Relaxed surfaces of MnPO4 (Pnma)

Miller indices refer to the conventional cell with roughly a = 9.6 Å, b = 5.9 Å, c = 4.8 Å. A slab's termination, or an adsorbate's site, needn't be the most stable one. Unless it was free, the lattice is the bulk crystal's, which may come from another functional.

A (010) slab with NH3 added as an adsorbate (3 H, 16 Mn, 1 N, 64 O and 16 P atoms), relaxed in r2SCAN+U with the first 28 atoms held:
100
Lattice="9.6246 0 0 0 9.6809 0 0 0 25.5964" pbc="T T F"
O 3.405 1.816 6.075
O 8.217 1.816 6.075
O 3.808 6.656 6.075
O 8.62 6.656 6.075
O 3.145 4.371 6.941
O 7.957 4.371 6.942
O 4.068 9.211 6.938
O 8.881 9.211 6.94
O 0.943 1.355 6.957
O 5.756 1.355 6.955
O 1.457 6.195 6.956
O 6.269 6.195 6.956
P 4.276 1.034 7.078
P 9.089 1.033 7.079
P 2.937 5.874 7.078
P 7.749 5.874 7.079
Mn 2.197 2.748 7.209
Mn 7.01 2.748 7.209
Mn 0.203 7.588 7.209
Mn 5.015 7.589 7.208
O 3.659 1.555 8.436
O 8.471 1.555 8.437
O 3.554 6.397 8.437
O 8.367 6.397 8.437
O 1.231 3.391 8.73
O 6.043 3.39 8.731
O 1.169 8.231 8.73
O 5.981 8.233 8.729
O 3.405 3.69 10.037
O 8.215 3.685 10.047
P 6.711 3.943 10.021
P 1.899 3.96 10.008
O 3.811 8.533 10.038
P 0.504 8.795 10.014
P 5.318 8.795 10.008
O 0.754 0.614 10.129
O 5.551 0.618 10.145
Mn 4.419 2.111 10.103
Mn 9.242 2.108 10.096
O 1.658 5.463 10.131
Mn 7.604 6.941 10.114
Mn 2.778 6.966 10.085
O 8.626 8.517 10.055
O 6.469 5.447 10.156
O 1.16 3.211 11.146
O 6.065 8.036 11.14
O 5.972 3.182 11.166
O 1.243 8.04 11.154
O 8.372 1.608 11.823
O 3.668 6.509 11.893
O 3.531 1.673 11.954
O 8.457 6.489 11.987
O 3.14 4.269 12.935
O 4.042 9.081 12.946
P 9.066 0.943 13.042
O 5.789 1.149 13.014
Mn 6.816 2.694 13.004
Mn 1.969 2.793 12.988
O 7.9 4.216 12.992
P 2.926 5.775 13.039
O 6.19 6.009 13.046
O 1.424 6.054 13.036
Mn 0.395 7.62 13.006
Mn 5.188 7.588 12.97
O 8.877 9.101 13.006
P 4.279 0.905 13.068
O 0.951 1.22 13.07
P 7.695 5.729 13.103
O 8.317 1.592 14.213
O 3.627 6.38 14.288
O 3.657 1.465 14.376
O 8.339 6.253 14.408
O 6.024 8.178 14.617
O 1.244 3.349 14.663
O 1.116 8.101 14.724
O 5.962 3.164 14.829
O 3.486 3.655 15.85
Mn 2.702 7.011 15.833
Mn 4.582 2.157 15.891
Mn 7.378 6.891 15.922
P 5.413 8.75 15.941
Mn 9.362 2.158 15.97
P 1.962 3.899 15.952
O 3.915 8.478 16.048
O 5.653 0.582 16.052
O 1.761 5.404 16.066
O 6.256 5.352 16.134
P 0.547 8.575 16.125
P 6.553 3.854 16.151
O 0.614 0.385 16.281
O 8.003 3.58 16.378
O 8.761 8.063 16.364
H 3.144 0.409 16.994
O 6.213 7.971 16.999
O 1.307 3.14 17.084
O 5.633 3.079 17.149
O 1.571 7.881 17.064
N 3.412 1.352 17.288
H 2.568 1.933 17.431
H 3.965 1.294 18.138

A (010) slab with NH3 added as an adsorbate (3 H, 16 Mn, 1 N, 64 O and 16 P atoms), relaxed in r2SCAN+U with the first 28 atoms held:
100
Lattice="9.6246 0 0 0 9.6809 0 0 0 25.5964" pbc="T T F"
O 3.405 1.816 6.075
O 8.217 1.816 6.075
O 3.808 6.656 6.075
O 8.62 6.656 6.075
O 3.145 4.371 6.941
O 7.957 4.371 6.942
O 4.068 9.211 6.938
O 8.881 9.211 6.94
O 0.943 1.355 6.957
O 5.756 1.355 6.955
O 1.457 6.195 6.956
O 6.269 6.195 6.956
P 4.276 1.034 7.078
P 9.089 1.033 7.079
P 2.937 5.874 7.078
P 7.749 5.874 7.079
Mn 2.197 2.748 7.209
Mn 7.01 2.748 7.209
Mn 0.203 7.588 7.209
Mn 5.015 7.589 7.208
O 3.659 1.555 8.436
O 8.471 1.555 8.437
O 3.554 6.397 8.437
O 8.367 6.397 8.437
O 1.231 3.391 8.73
O 6.043 3.39 8.731
O 1.169 8.231 8.73
O 5.981 8.233 8.729
O 8.211 3.678 10.046
P 1.891 3.944 10.019
P 6.705 3.943 10.017
P 0.507 8.789 10.014
P 5.318 8.789 10.013
O 0.743 0.61 10.149
O 5.553 0.61 10.149
Mn 4.423 2.106 10.111
Mn 9.24 2.111 10.103
O 3.396 3.676 10.053
Mn 2.787 6.946 10.103
Mn 7.601 6.946 10.105
O 3.814 8.517 10.051
O 8.627 8.518 10.05
O 1.659 5.449 10.152
O 6.473 5.449 10.152
O 1.142 3.183 11.145
O 5.954 3.183 11.141
O 1.256 8.027 11.144
O 6.068 8.027 11.143
O 8.361 1.648 11.944
O 3.547 1.651 11.96
O 3.661 6.496 11.952
O 8.477 6.501 11.957
O 3.146 4.228 12.941
O 7.961 4.228 12.923
O 8.875 9.066 12.948
Mn 2.042 2.712 12.998
Mn 6.818 2.736 13.006
O 1.408 6.005 13.047
O 6.223 6.009 13.038
Mn 0.382 7.573 12.979
Mn 5.207 7.585 12.978
O 4.068 9.069 12.966
P 4.292 0.9 13.109
P 9.107 0.891 13.07
O 0.988 1.157 13.056
O 5.796 1.16 13.056
P 2.913 5.73 13.073
P 7.726 5.726 13.076
O 8.433 1.443 14.356
O 3.61 1.452 14.372
O 3.569 6.284 14.367
O 8.385 6.267 14.371
O 1.23 3.3 14.649
O 6.06 3.315 14.632
O 1.14 8.122 14.667
O 5.965 8.105 14.671
Mn 9.377 2.103 15.862
Mn 2.603 6.934 15.866
Mn 7.421 6.886 15.895
P 1.846 3.825 15.998
P 6.634 3.778 16.007
P 0.52 8.642 16.019
P 5.363 8.626 16.024
Mn 4.41 1.966 16.122
O 3.333 3.52 16.122
O 8.132 3.471 16.141
O 0.7 0.471 16.165
O 5.55 0.454 16.158
O 1.633 5.326 16.154
O 6.459 5.295 16.178
O 3.88 8.299 16.17
O 8.682 8.281 16.167
O 0.992 3.028 17.014
O 5.794 3.021 17.034
O 1.433 7.907 17.029
O 6.229 7.855 17.037
H 2.984 0.161 17.546
N 3.228 1.131 17.73
H 2.361 1.651 17.843
H 3.748 1.168 18.6

A (010) slab (16 Mn, 64 O and 16 P atoms), relaxed in r2SCAN+U with the first 28 atoms held:
96
Lattice="9.6246 0 0 0 9.6809 0 0 0 25.5964" pbc="T T F"
O 3.405 1.816 6.075
O 8.217 1.816 6.075
O 3.808 6.656 6.075
O 8.62 6.656 6.075
O 3.145 4.371 6.941
O 7.957 4.371 6.942
O 4.068 9.211 6.938
O 8.881 9.211 6.94
O 0.943 1.355 6.957
O 5.756 1.355 6.955
O 1.457 6.195 6.956
O 6.269 6.195 6.956
P 4.276 1.034 7.078
P 9.089 1.033 7.079
P 2.937 5.874 7.078
P 7.749 5.874 7.079
Mn 2.197 2.748 7.209
Mn 7.01 2.748 7.209
Mn 0.203 7.588 7.209
Mn 5.015 7.589 7.208
O 3.659 1.555 8.436
O 8.471 1.555 8.437
O 3.554 6.397 8.437
O 8.367 6.397 8.437
O 1.231 3.391 8.73
O 6.043 3.39 8.731
O 1.169 8.231 8.73
O 5.981 8.233 8.729
O 3.398 3.678 10.049
O 8.211 3.678 10.049
P 1.893 3.946 10.016
P 6.706 3.946 10.016
O 3.815 8.518 10.05
P 0.507 8.787 10.016
P 5.32 8.787 10.015
O 0.742 0.61 10.15
Mn 4.426 2.108 10.105
Mn 9.239 2.108 10.105
O 6.471 5.45 10.149
O 1.659 5.45 10.149
Mn 2.787 6.948 10.104
Mn 7.599 6.948 10.105
O 8.627 8.518 10.05
O 5.554 0.61 10.151
O 1.144 3.185 11.144
O 5.957 3.185 11.144
O 1.256 8.025 11.144
O 6.069 8.025 11.143
O 3.55 1.654 11.952
O 8.362 1.653 11.952
O 3.662 6.495 11.953
O 8.474 6.495 11.954
O 3.148 4.229 12.946
O 7.96 4.229 12.944
O 4.065 9.07 12.947
O 8.878 9.07 12.948
O 0.991 1.162 13.046
O 5.804 1.162 13.047
Mn 2.02 2.731 12.993
Mn 6.832 2.731 12.992
O 1.409 6.002 13.047
O 6.221 6.001 13.046
Mn 0.381 7.572 12.992
Mn 5.193 7.571 12.992
P 4.299 0.893 13.081
P 9.111 0.893 13.081
P 2.914 5.733 13.081
P 7.726 5.733 13.081
O 3.636 1.449 14.366
O 8.448 1.449 14.366
O 3.576 6.288 14.367
O 8.388 6.286 14.367
O 1.252 3.284 14.659
O 6.064 3.286 14.659
O 1.149 8.123 14.659
O 5.962 8.122 14.658
Mn 4.603 2.09 15.887
Mn 9.414 2.091 15.888
Mn 2.611 6.931 15.888
Mn 7.422 6.93 15.889
P 1.87 3.806 16.018
P 6.682 3.806 16.018
P 0.531 8.646 16.017
P 5.344 8.646 16.016
O 3.349 3.484 16.14
O 8.161 3.485 16.139
O 3.864 8.325 16.138
O 8.677 8.323 16.14
O 0.737 0.468 16.154
O 5.551 0.468 16.151
O 1.663 5.309 16.157
O 6.475 5.309 16.16
O 0.998 3.024 17.021
O 5.81 3.023 17.02
O 1.404 7.866 17.021
O 6.215 7.866 17.02
